Relaxed structures: amorphous Fe57B20W13Co10

A learned potential made each cell by melting and quenching, and DFT then relaxed it at 0 K.

A cell of the glass, with its volume free (20 B, 10 Co, 57 Fe and 13 W atoms), relaxed in r2SCAN:
100
Lattice="10.329 0 0 0 10.329 0 0 0 10.329" pbc="T T T"
Fe 3.644 1.469 0.113
Fe 9.387 6.528 0.13
Fe 7.647 4.311 0.162
Fe 9.105 2.323 0.409
Fe 5.099 8.473 0.514
Fe 2.803 9.482 0.582
Fe 1.421 5.608 0.651
B 8.897 8.564 0.871
Co 7.269 7.312 0.984
W 5.328 5.691 1.328
Fe 0.653 7.941 1.31
B 4.933 0.013 1.569
W 10.028 4.226 1.712
B 3.161 5.261 1.708
Fe 6.284 1.616 1.824
Fe 7.079 9.586 1.807
B 8.427 1.105 1.925
B 6.507 3.811 1.985
Co 0.303 1.65 2.069
Fe 2.115 3.378 2.069
Co 7.967 5.488 2.149
Fe 3.015 7.421 2.096
Fe 4.451 3.431 2.181
Co 9.588 9.779 2.307
Fe 3.4 1.195 2.506
B 9.876 6.279 2.513
B 3.871 9.296 2.45
Fe 1.626 9.813 2.832
W 5.585 7.776 3.05
Fe 8.418 7.723 3.085
W 8.258 3.015 3.155
Fe 1.456 5.544 3.245
B 1.675 1.759 3.532
Fe 3.77 5.688 3.667
Fe 0.486 7.67 3.735
W 5.219 0.118 3.947
Fe 7.996 0.657 3.918
W 6.29 5.136 3.88
Fe 5.768 2.603 4.002
Fe 0.487 3.419 4.12
Fe 3.082 3.118 4.235
Fe 3.242 8.575 4.331
B 9.468 9.332 4.267
Co 0.083 0.866 4.457
W 8.911 5.303 4.651
B 7.063 7.014 4.791
Fe 7.065 9.102 4.819
Co 2.55 0.518 4.894
B 2.233 6.919 4.958
B 7.207 3.671 5.427
W 4.831 7.074 5.534
Fe 8.971 7.73 5.478
Fe 4.743 4.294 5.58
Fe 1.021 8.935 5.567
Fe 9.064 2.381 5.716
Fe 2.349 4.987 5.753
Co 6.855 1.513 5.917
W 4.19 1.795 5.978
Fe 1.515 2.509 6.064
Fe 0.627 6.61 6.342
Fe 9.165 10.042 6.317
B 0.973 0.572 6.387
Fe 4.786 9.572 6.435
Fe 6.67 5.657 6.527
Co 0.059 4.302 6.72
B 2.652 9.843 6.713
B 8.883 6.041 6.863
Fe 7.03 8.141 6.94
Fe 2.757 7.656 7.062
Fe 5.892 3.261 7.327
Fe 8.177 4.014 7.381
Fe 4.091 5.497 7.506
Fe 7.349 0.155 7.806
Co 9.349 7.968 7.829
B 1.201 3.149 8.005
Fe 0.915 9.539 7.96
W 9.897 1.645 8.133
Fe 3.453 3.207 8.088
Fe 4.973 1.139 8.172
Fe 2.256 1.167 8.178
Fe 5.194 7.494 8.181
B 9.978 6.067 8.274
B 5.69 9.415 8.409
W 1.775 5.228 8.454
Fe 3.577 9.42 8.646
B 9.26 9.851 8.555
Co 7.792 6.198 8.694
Fe 7.44 2.276 8.968
Fe 5.767 4.993 8.981
Fe 1.1 7.631 9.222
Fe 9.77 4.228 9.301
Fe 7.501 8.55 9.4
W 3.484 6.792 9.848
B 6.033 6.828 9.842
Fe 5.957 0.334 10.089
W 1.363 2.735 10.13
Fe 5.552 3.006 10.236
Fe 8.397 0.214 10.319
Fe 3.464 4.195 10.273
Fe 0.536 10.321 10.32

A cell of the glass, with its volume free (20 B, 10 Co, 57 Fe and 13 W atoms), relaxed in r2SCAN:
100
Lattice="10.3342 0 0 0 10.3342 0 0 0 10.3342" pbc="T T T"
Fe 6.564 7.992 0.145
Co 4.275 9.25 0.221
Fe 10.147 9.925 0.425
Fe 3.257 1.132 0.541
W 2.471 6.851 0.453
Fe 5.937 5.791 0.587
Fe 8.794 7.364 0.555
B 0.48 7.879 0.648
B 9.296 1.578 0.659
Co 2.316 3.49 0.825
Fe 7.961 4.736 0.848
W 5.205 3.428 0.907
Fe 7.853 0.025 1.188
W 10.105 3.568 1.523
B 5.923 9.378 1.48
Fe 5.671 1.057 1.612
B 1.441 5.132 1.661
W 1.046 1.264 1.986
W 1.913 9.014 2.045
Fe 3.706 5.006 2.143
W 4.653 7.519 2.103
Fe 7.591 2.62 2.239
W 9.516 8.669 2.51
Fe 3.548 2.368 2.619
Co 7.598 6.623 2.626
Fe 4.372 9.909 2.812
B 8.354 4.582 2.86
Fe 6.207 4.725 2.901
Fe 10.11 5.923 2.965
Fe 2.251 6.538 2.97
Fe 9.165 0.974 3.094
B 5.635 2.7 3.091
Fe 6.915 8.803 3.289
Fe 1.641 4.026 3.54
B 0.852 7.795 3.831
Fe 2.575 0.588 3.85
Fe 6.91 0.758 3.917
Fe 9.542 3.326 3.923
Fe 5.23 6.439 4.261
Co 4.833 1.505 4.513
B 2.752 2.569 4.53
W 2.949 8.447 4.548
Fe 0.29 9.802 4.453
B 8.443 9.61 4.582
W 4.328 4.048 4.717
Fe 9.253 7.554 4.656
Fe 7.053 2.987 4.757
W 8.053 5.414 4.935
W 0.749 1.911 5.154
Fe 2.331 5.94 5.228
Fe 5.104 9.564 5.224
B 1.9 10.186 5.644
Fe 8.817 1.056 5.74
Fe 7.069 7.782 5.653
Fe 0.125 4.747 5.78
B 8.918 3.153 5.859
B 5.458 2.599 6.096
Fe 0.898 8.092 6.096
Fe 3.166 1.403 6.175
Fe 4.672 7.398 6.264
Fe 2.206 3.699 6.353
Fe 6.023 4.758 6.473
Fe 9.206 9.153 6.566
Fe 7.042 10.089 6.608
B 2.713 7.412 6.756
Fe 9.393 6.684 6.999
B 7.385 6.26 7.09
Co 3.102 9.476 7.14
Fe 3.629 5.494 7.235
Co 5.061 0.816 7.269
Fe 8.346 4.444 7.299
Fe 0.756 0.175 7.367
W 7.237 2.282 7.474
Fe 10.277 2.631 7.476
Fe 4.375 3.336 7.72
Co 1.318 6.224 7.77
B 1.675 8.301 8.016
Fe 5.344 8.832 7.98
B 10.123 4.878 8.145
Fe 7.678 8.184 8.204
Fe 2.623 1.566 8.417
Fe 5.784 6.397 8.409
Co 3.444 7.522 8.633
W 8.9 0.579 8.713
Fe 1.715 4.025 8.748
Fe 10.143 8.228 8.852
B 3.966 10.333 8.884
Fe 6.487 4.121 9.109
Fe 8.277 5.936 9.121
Fe 5.118 1.782 9.369
Fe 9.158 3.429 9.421
Fe 6.454 10.229 9.491
B 3.518 3.092 9.648
Co 3.945 5.118 9.624
Fe 1.981 9.598 9.641
Fe 0.776 1.767 9.801
B 8.348 9.122 9.886
B 4.673 7.199 10.133
Fe 0.197 5.671 10.209
Co 7.326 2.177 10.277

A cell of the glass, with its volume free (20 B, 10 Co, 57 Fe and 13 W atoms), relaxed in r2SCAN:
100
Lattice="10.3433 0 0 0 10.3433 0 0 0 10.3433" pbc="T T T"
Fe 0.075 0.135 0.107
B 6.198 3.233 0.374
B 0.655 8.347 0.368
B 2.274 7.641 0.525
Fe 4.283 2.536 0.677
Fe 10.153 2.587 0.812
Co 5.809 8.98 0.753
Fe 8.012 9.584 0.799
Fe 9.224 7.207 0.889
Co 10.303 4.99 1.011
B 5.352 6.442 1.005
Fe 7.427 5.185 1.092
W 3.088 5.595 1.241
Fe 2.08 9.588 1.463
B 2.852 1.184 1.607
Fe 2.1 3.125 1.751
Fe 3.95 7.983 1.816
B 6.44 0.287 1.907
Fe 7.226 2.31 1.931
Co 5.349 4.367 1.899
Fe 9.929 9.217 2.096
Fe 7.023 7.312 2.157
Fe 4.423 0.056 2.274
Fe 1.25 7.32 2.275
Fe 0.817 1.111 2.489
B 9.248 1.962 2.761
Fe 8.839 4.01 2.755
Fe 8.13 0.275 3.018
Co 4.161 2.295 3.034
Fe 9.094 6.266 3.111
W 1.171 4.934 3.187
B 2.623 0.456 3.283
B 7.028 5.515 3.319
Fe 5.067 6.453 3.311
B 2.845 6.484 3.535
W 5.905 8.98 3.634
Fe 3.73 4.483 3.736
B 0.023 2.848 3.761
Fe 6.161 3.649 3.922
Fe 8.647 8.502 3.881
Fe 3.216 8.607 3.936
Fe 6.109 1.257 3.988
Fe 0.951 9.189 3.963
Fe 2.031 2.606 4.282
Fe 9.838 0.638 4.601
Co 4.034 0.334 4.737
Fe 8.338 2.5 4.692
Fe 1.041 6.978 4.974
B 9.166 6.765 5.055
Fe 10.056 4.653 5.158
Co 7.793 4.866 5.191
W 6.891 7.168 5.334
Fe 1.882 0.601 5.423
Fe 3.795 6.838 5.539
Fe 7.337 10.092 5.486
Fe 4.194 2.65 5.636
Fe 2.281 4.737 5.574
Fe 5.302 4.953 5.728
B 5.441 0.847 6.034
Fe 0.26 2.529 6.025
Fe 9.545 8.844 6.035
Co 2.224 8.807 6.233
Co 5.114 9.003 6.169
Co 6.53 2.623 6.333
Fe 8.674 1.193 6.796
W 9.424 6.47 7.147
Fe 2.309 2.477 7.26
Fe 8.79 3.662 7.303
Fe 3.588 0.3 7.386
Fe 0.8 4.589 7.447
B 0.682 8.073 7.429
Co 7.342 8.413 7.428
B 5.519 3.908 7.544
Fe 3.616 4.593 7.476
Fe 2.258 6.627 7.495
B 3.698 8.251 7.501
W 0.538 0.163 7.572
Fe 7.02 5.311 7.553
Fe 5.179 6.799 7.568
Fe 6.453 0.43 7.701
B 7.244 2.231 8.192
Fe 4.571 2.298 8.523
Fe 0.086 2.35 8.631
Fe 5.173 9.114 8.692
W 9.438 8.489 9.001
W 2.092 8.975 9.024
Fe 8.573 0.663 9.101
B 3.164 5.739 9.171
Fe 8.753 5.657 9.341
B 7.187 9.417 9.253
B 10.299 4.26 9.429
W 2.186 3.896 9.625
W 5.204 4.851 9.622
Fe 0.983 6.425 9.583
W 2.115 1.291 9.707
W 6.835 7.143 9.677
W 8.175 3.284 9.842
Fe 4.057 7.403 9.775
Fe 6.341 1.077 10.128
Fe 4.069 0.055 10.299
